Relaxed structures: Hg0.6875Cd0.3125Te/CdTe on CdTe(110)

Each layer is strained to the substrate's lattice, and an alloy is one quasirandom cell.

A superlattice of the two layers (Cd42Hg22Te64), relaxed in r2SCAN:
128
Lattice="9.232 0 0 0 13.056 0 0 0 36.9572" pbc="T T T"
Te 2.308 4.892 1.155
Te 6.924 4.89 1.155
Hg 0 6.527 1.153
Hg 4.616 6.527 1.154
Te 2.309 11.417 1.155
Te 6.924 11.413 1.157
Hg 0 13.054 1.156
Hg 4.617 13.053 1.156
Te 0 1.626 3.471
Te 4.616 1.626 3.469
Hg 2.308 3.262 3.469
Hg 6.924 3.26 3.469
Te 4.621 8.157 3.471
Te 9.227 8.16 3.464
Hg 2.308 9.789 3.469
Cd 6.922 9.792 3.468
Cd -0.001 -0.001 5.78
Te 2.31 4.898 5.78
Te 6.92 4.897 5.779
Cd 4.615 6.528 5.78
Hg 9.231 6.528 5.779
Te 2.303 11.422 5.785
Te 6.931 11.417 5.78
Hg 4.617 13.054 5.782
Te 0.001 1.627 8.09
Te 4.616 1.629 8.094
Hg 2.308 3.264 8.092
Hg 6.925 3.263 8.092
Te 0 8.166 8.092
Te 4.616 8.161 8.086
Cd 2.31 9.788 8.091
Cd 6.922 9.79 8.09
Te 2.308 4.894 10.404
Te 6.924 4.892 10.404
Hg 0 6.526 10.404
Hg 4.616 6.526 10.404
Te 2.309 11.415 10.401
Te 6.924 11.411 10.403
Hg 0 13.052 10.403
Hg 4.617 13.051 10.404
Te 0 1.626 12.715
Te 4.616 1.627 12.715
Hg 2.308 3.262 12.716
Hg 6.924 3.261 12.716
Te 4.621 8.157 12.72
Te 9.227 8.16 12.716
Hg 2.308 9.789 12.717
Cd 6.922 9.792 12.716
Cd 9.231 0 15.024
Te 2.31 4.898 15.028
Te 6.92 4.897 15.027
Cd 4.615 6.529 15.029
Hg 9.231 6.528 15.03
Te 2.303 11.423 15.032
Te 6.931 11.418 15.025
Hg 4.617 13.054 15.027
Te 0.001 1.626 17.334
Te 4.616 1.629 17.34
Hg 2.308 3.266 17.339
Hg 6.925 3.265 17.339
Te 0 8.167 17.345
Te 4.616 8.162 17.337
Cd 2.31 9.792 17.338
Cd 6.922 9.793 17.337
Cd 0 0.001 19.646
Cd 4.616 0 19.648
Cd 0 6.531 19.649
Cd 4.616 6.531 19.647
Te 2.308 11.426 19.646
Te 6.924 11.426 19.645
Te 2.308 4.903 19.652
Te 6.924 4.903 19.652
Te 0 1.634 21.953
Te 4.616 1.635 21.954
Cd 2.308 3.265 21.955
Cd 6.924 3.266 21.955
Te 0 8.164 21.956
Te 4.616 8.163 21.955
Cd 2.308 9.795 21.955
Cd 6.924 9.795 21.954
Cd 0 0.002 24.261
Cd 4.616 0.002 24.261
Te 2.308 4.898 24.263
Te 6.924 4.898 24.263
Cd 0 6.53 24.263
Cd 4.616 6.53 24.262
Te 2.308 11.426 24.262
Te 6.924 11.426 24.262
Te 0 1.634 26.57
Te 4.616 1.634 26.57
Cd 2.308 3.265 26.57
Cd 6.924 3.265 26.57
Te 0 8.162 26.57
Te 4.616 8.162 26.57
Cd 2.308 9.794 26.57
Cd 6.924 9.794 26.57
Cd 0 0.002 28.878
Cd 4.616 0.002 28.878
Te 2.308 4.898 28.878
Te 6.924 4.898 28.878
Cd 0 6.529 28.878
Cd 4.616 6.529 28.878
Te 2.308 11.426 28.878
Te 6.924 11.426 28.878
Te 0 1.634 31.186
Te 4.616 1.634 31.186
Cd 2.308 3.266 31.186
Cd 6.924 3.266 31.186
Te 0 8.162 31.185
Te 4.616 8.162 31.186
Cd 2.308 9.794 31.186
Cd 6.924 9.794 31.186
Cd 0 0.002 33.494
Cd 4.616 0.002 33.494
Te 2.308 4.898 33.495
Te 6.924 4.898 33.494
Cd 0 6.529 33.492
Cd 4.616 6.529 33.493
Te 2.308 11.427 33.494
Te 6.924 11.426 33.494
Te 0 1.635 35.801
Te 4.616 1.636 35.8
Cd 2.308 3.265 35.803
Cd 6.924 3.264 35.802
Te 0 8.165 35.796
Te 4.616 8.164 35.798
Cd 2.308 9.793 35.801
Cd 6.924 9.794 35.801
